Relaxed structures: Mo0.75W0.25Se2 on PbI2

In the stack, the two sheets are strained by up to about 3% to share a cell.

The stack (I18Mo12Pb9Se32W4), relaxed in r2SCAN+rVV10:
75
Lattice="13.4647 0 0 -6.7323 11.6608 0 0 0 24.7464" pbc="T T F"
I -0.001 2.591 6.956
I 4.49 2.592 6.958
I 8.976 2.592 6.959
I -2.244 6.478 6.959
I 2.245 6.478 6.958
I 6.733 6.477 6.959
I -4.488 10.364 6.956
I 0.001 10.365 6.958
I 4.488 10.365 6.958
Pb 0 0 8.885
Pb -2.24 3.886 8.881
Pb 2.243 3.887 8.885
Pb 6.731 3.886 8.879
Pb -4.487 7.777 8.882
Pb 0.002 7.775 8.886
Pb 4.486 7.776 8.884
Pb -2.245 11.659 8.885
Pb 2.245 11.657 8.884
I 2.241 1.294 10.821
I 6.729 1.284 10.805
I 11.228 1.288 10.812
I 0.007 5.184 10.816
I 4.477 5.185 10.805
I 8.982 5.186 10.793
I -2.239 9.074 10.816
I 2.242 9.068 10.82
I 6.73 9.079 10.813
Se 0.304 2.118 14.435
Se 3.686 2.119 14.441
Se -1.382 5.025 14.445
Se 1.995 5.028 14.434
Se -3.064 7.937 14.445
Se 0.311 7.945 14.432
Se 3.678 7.942 14.436
Se -4.739 10.852 14.436
Se -1.373 10.862 14.433
Se 1.993 10.862 14.437
Se 5.357 10.859 14.433
Se 7.044 2.124 14.457
Se 10.404 2.122 14.451
Se 5.369 5.024 14.456
Se 8.722 5.025 14.465
Se 7.048 7.935 14.452
Mo 0.304 0.167 16.077
Mo 3.681 0.167 16.079
Mo 7.037 0.167 16.083
Mo 10.414 0.167 16.082
W -1.373 3.085 16.085
Mo 1.993 3.091 16.079
W 5.359 3.085 16.093
Mo 8.726 3.092 16.101
Mo -3.062 5.997 16.094
Mo 0.315 5.997 16.077
Mo 3.671 5.997 16.083
Mo 7.048 5.997 16.101
W -4.739 8.915 16.085
Mo -1.373 8.922 16.077
W 1.993 8.916 16.075
Mo 5.36 8.922 16.081
Se 0.309 2.114 17.72
Se 3.676 2.113 17.724
Se 7.038 2.111 17.732
Se 10.415 2.112 17.73
Se -1.369 5.026 17.726
Se 1.99 5.028 17.723
Se 5.355 5.026 17.733
Se 8.726 5.03 17.743
Se -3.056 7.949 17.725
Se 0.314 7.946 17.717
Se 3.672 7.948 17.719
Se 7.044 7.951 17.73
Se -4.74 10.858 17.72
Se -1.375 10.858 17.723
Se 1.993 10.854 17.719
Se 5.359 10.859 17.723
